Relaxed structures: I4/mmm In(110) on Fm-3m Ni(110)

3 cells of In(110) on 4 of Ni(110), with [001] along [1-10]; the film is strained by +3.9% and −1.1% in the plane and −2.4% along its normal. The learned potential PET-MAD placed the film on the substrate, for up to three pairs of terminations. DFT then relaxed up to 6 Å on each side of the interface, with the rest of the substrate held and the rest of the film rigid, and the same atoms of each slab alone.

The interface (In15Ni40), relaxed in r2SCAN+rVV10:
55
Lattice="-4.9059 0 0 -2.4529 -6.938 0 0 0 35.84" pbc="T T F"
Ni -6.132 -5.204 6.96
Ni -3.679 -5.204 6.96
Ni -3.679 -1.734 6.96
Ni -1.226 -1.734 6.96
Ni -4.906 -3.469 8.187
Ni -2.453 -3.469 8.187
Ni -2.453 0 8.187
Ni 0 0 8.187
Ni -6.132 -5.204 9.413
Ni -3.679 -5.204 9.413
Ni -3.679 -1.734 9.413
Ni -1.226 -1.734 9.413
Ni -4.906 -3.469 10.64
Ni -2.453 -3.469 10.64
Ni -2.453 0 10.64
Ni 0 0 10.64
Ni -6.132 -5.204 11.866
Ni -3.679 -5.204 11.866
Ni -3.679 -1.734 11.866
Ni -1.226 -1.734 11.866
Ni -4.905 -3.47 13.091
Ni -2.452 -3.469 13.093
Ni -2.451 0 13.089
Ni 0 0 13.089
Ni -6.13 -5.207 14.315
Ni -3.677 -5.206 14.31
Ni -3.678 -1.731 14.311
Ni -1.225 -1.732 14.306
Ni -4.903 -3.467 15.528
Ni -2.451 -3.467 15.532
Ni -4.899 -0.002 15.538
Ni -2.454 -0.003 15.538
Ni -6.13 -5.21 16.778
Ni -3.675 -5.208 16.756
Ni -3.675 -1.729 16.787
Ni -1.223 -1.73 16.759
Ni -4.902 -3.473 17.922
Ni -2.449 -3.471 17.925
Ni -7.351 -6.936 17.972
Ni -4.903 -6.936 17.971
In -3.668 -5.089 19.519
In -1.221 -1.851 19.513
In -3.669 -0.006 20.226
In -6.079 -4.382 21.816
In -3.618 -2.555 21.838
In -1.174 -0.008 22.293
In -3.585 -4.634 24.447
In -1.132 -2.321 24.447
In -3.585 -0.009 24.447
In -6.038 -4.64 26.723
In -3.585 -2.327 26.723
In -1.132 -0.015 26.723
In -3.586 -4.637 29.026
In -1.133 -2.324 29.026
In -3.586 -0.011 29.026

The strained slab of I4/mmm In(110) alone (In15), relaxed in r2SCAN+rVV10:
15
Lattice="-4.9059 0 0 -2.4529 -6.938 0 0 0 22.4" pbc="T T F"
In -3.581 -4.636 6.593
In -1.128 -2.323 6.593
In -3.581 -0.011 6.593
In -6.034 -4.637 8.867
In -3.581 -2.324 8.867
In -1.128 -0.011 8.867
In -3.58 -4.638 11.2
In -1.127 -2.325 11.2
In -3.58 -0.013 11.2
In -6.033 -4.644 13.476
In -3.58 -2.331 13.476
In -1.127 -0.018 13.476
In -3.581 -4.64 15.778
In -1.128 -2.328 15.778
In -3.581 -0.015 15.778
